Relaxed crystal structures

SnGe2Si (R-3m), relaxed in r2SCAN:
{"group": "R-3m", "cell": {"a": 4.141, "c": 40.508}, "sites": [["Sn", "6c", 0, 0, 0.0349], ["Si", "6c", 0, 0, 0.2757], ["Ge", "6c", 0, 0, 0.2164], ["Ge", "6c", 0, 0, 0.4696]]}

SnGe2Si (P-3), relaxed in r2SCAN:
{"group": "P-3", "cell": {"a": 7.849, "c": 37.378}, "sites": [["Sn", "2c", 0, 0, 0.0377], ["Ge", "2d", "1/3", "2/3", 0.0309], ["Ge", "2d", "2/3", "1/3", 0.0358], ["Sn", "6g", 0.6435, -0.0072, 0.0578], ["Sn", "6g", 0.658, -0.0086, 0.134], ["Sn", "6g", 0.3356, 0.0142, 0.1626], ["Ge", "2d", "1/3", "2/3", 0.2224], ["Ge", "6g", 0.3347, 0.1416, 0.2306], ["Si", "2d", "2/3", "1/3", 0.2519], ["Ge", "6g", 0.1515, 0.8071, 0.2525], ["Ge", "2d", "2/3", "1/3", 0.3169], ["Ge", "6g", 0.1582, 0.8251, 0.3183], ["Si", "2c", 0, 0, 0.3396], ["Si", "6g", 0.4939, 0.0006, 0.3392], ["Ge", "2c", 0, 0, 0.4041], ["Ge", "6g", 0.497, 0.0002, 0.4035], ["Si", "2d", "1/3", "2/3", 0.4252], ["Si", "6g", 0.8303, 0.1646, 0.425], ["Si", "2d", "1/3", "2/3", 0.4884], ["Ge", "6g", 0.8291, 0.1669, 0.4891]]}

SnGe2Si (Pca21), relaxed in r2SCAN:
{"group": "Pca2_1", "cell": {"a": 7.094, "b": 8.231, "c": 13.493}, "sites": [["Sn", "4a", 0.9141, 0.8753, 0], ["Si", "4a", 0.9096, 0.3753, -0.0003], ["Sn", "4a", 0.249, 0.3733, 0.2507], ["Si", "4a", 0.2501, 0.8756, 0.2505], ["Ge", "4a", 0.9288, 0.8924, 0.1959], ["Ge", "4a", 0.9016, 0.3587, 0.1797], ["Ge", "4a", 0.2663, 0.391, 0.4457], ["Ge", "4a", 0.2419, 0.8584, 0.4282]]}
